Relaxed surfaces of SmAu2Pd (Pmn21)

Miller indices refer to the conventional cell with roughly a = 5.0 Å, b = 5.2 Å, c = 6.0 Å. A slab's termination, or an adsorbate's site, needn't be the most stable one. Unless it was free, the lattice is the bulk crystal's, which may come from another functional.

A (010) slab with C added as an adsorbate (8 Au, 1 C, 4 Pd and 4 Sm atoms), relaxed in RPBE with the first 10 atoms held:
17
Lattice="5.102 0 0 0 5.9943 0 0 0 24.533" pbc="T T F"
Au 0 1.431 6.423
Pd 0 4.445 6.658
Au 2.551 5.959 6.982
Sm 2.551 2.971 7.499
Sm 0 0.036 9.07
Au 0 3.039 9.398
Pd 2.551 1.564 10.106
Au 2.551 4.533 10.148
Au 0 1.536 11.885
Pd 0 4.561 11.927
Au 2.609 0.05 12.575
Sm 2.497 3.056 13.099
Sm 0.137 5.824 14.586
C 1.385 3.637 15.277
Au 4.605 2.881 15.677
Pd 2.144 1.802 15.767
Au 2.659 5.072 16.224

A (010) slab with C added as an adsorbate (8 Au, 1 C, 4 Pd and 4 Sm atoms), relaxed in RPBE with the first 10 atoms held:
17
Lattice="5.102 0 0 0 5.9943 0 0 0 24.533" pbc="T T F"
Au 0 1.431 6.423
Pd 0 4.445 6.658
Au 2.551 5.959 6.982
Sm 2.551 2.971 7.499
Sm 0 0.036 9.07
Au 0 3.039 9.398
Pd 2.551 1.564 10.106
Au 2.551 4.533 10.148
Au 0 1.536 11.885
Pd 0 4.561 11.927
Au 2.579 0.064 12.639
Sm 2.556 3.059 12.874
Sm 0.068 5.892 14.617
Au 0.085 2.887 14.767
Pd 2.447 1.513 15.471
Au 2.431 4.177 15.829
C 3.266 5.947 16.138

A (010) slab with C added as an adsorbate (8 Au, 1 C, 4 Pd and 4 Sm atoms), relaxed in RPBE with the first 10 atoms held:
17
Lattice="5.102 0 0 0 5.9943 0 0 0 24.533" pbc="T T F"
Au 0 1.431 6.423
Pd 0 4.445 6.658
Au 2.551 5.959 6.982
Sm 2.551 2.971 7.499
Sm 0 0.036 9.07
Au 0 3.039 9.398
Pd 2.551 1.564 10.106
Au 2.551 4.533 10.148
Au 0 1.536 11.885
Pd 0 4.561 11.927
Au 2.551 0.052 12.66
Sm 2.551 3.064 12.782
Sm 0 5.802 14.69
Au 0 2.804 14.773
Pd 2.551 1.457 15.248
Au 2.551 3.956 15.842
C 2.551 5.856 16.162

A (010) slab (8 Au, 4 Pd and 4 Sm atoms), relaxed in RPBE with the first 10 atoms held:
16
Lattice="5.102 0 0 0 5.9943 0 0 0 24.533" pbc="T T F"
Au 0 1.431 6.423
Pd 0 4.445 6.658
Au 2.551 5.959 6.982
Sm 2.551 2.971 7.499
Sm 0 0.036 9.07
Au 0 3.039 9.398
Pd 2.551 1.564 10.106
Au 2.551 4.533 10.148
Au 0 1.536 11.885
Pd 0 4.561 11.927
Au 2.552 0.044 12.64
Sm 2.551 3.034 12.944
Sm 0.001 5.965 14.552
Au 0.001 2.961 15.017
Pd 2.552 1.455 15.348
Au 2.552 4.415 15.585

A (010) slab with CH3 added as an adsorbate (8 Au, 1 C, 3 H, 4 Pd and 4 Sm atoms), relaxed in RPBE with the first 10 atoms held:
20
Lattice="5.102 0 0 0 5.9943 0 0 0 24.533" pbc="T T F"
Au 0 1.431 6.423
Pd 0 4.445 6.658
Au 2.551 5.959 6.982
Sm 2.551 2.971 7.499
Sm 0 0.036 9.07
Au 0 3.039 9.398
Pd 2.551 1.564 10.106
Au 2.551 4.533 10.148
Au 0 1.536 11.885
Pd 0 4.561 11.927
Au 2.551 0.072 12.67
Sm 2.551 3.033 12.926
Sm 0 5.893 14.559
Au 0 2.897 14.833
Pd 2.551 1.137 15.477
Au 2.551 4.262 15.582
C 2.551 1.361 17.575
H 1.651 1.919 17.861
H 3.451 1.919 17.861
H 2.551 0.37 18.045

A (010) slab with CH3 added as an adsorbate (8 Au, 1 C, 3 H, 4 Pd and 4 Sm atoms), relaxed in RPBE with the first 10 atoms held:
20
Lattice="5.102 0 0 0 5.9943 0 0 0 24.533" pbc="T T F"
Au 0 1.431 6.423
Pd 0 4.445 6.658
Au 2.551 5.959 6.982
Sm 2.551 2.971 7.499
Sm 0 0.036 9.07
Au 0 3.039 9.398
Pd 2.551 1.564 10.106
Au 2.551 4.533 10.148
Au 0 1.536 11.885
Pd 0 4.561 11.927
Au 2.527 0.062 12.657
Sm 2.576 3.045 12.866
Sm 5.035 0.024 14.651
Au 0.084 2.996 14.69
Pd 2.58 1.463 15.5
Au 2.491 4.394 15.498
H 4.692 0.178 17.165
C 3.895 0.955 17.162
H 4.348 1.888 17.516
H 3.149 0.607 17.892
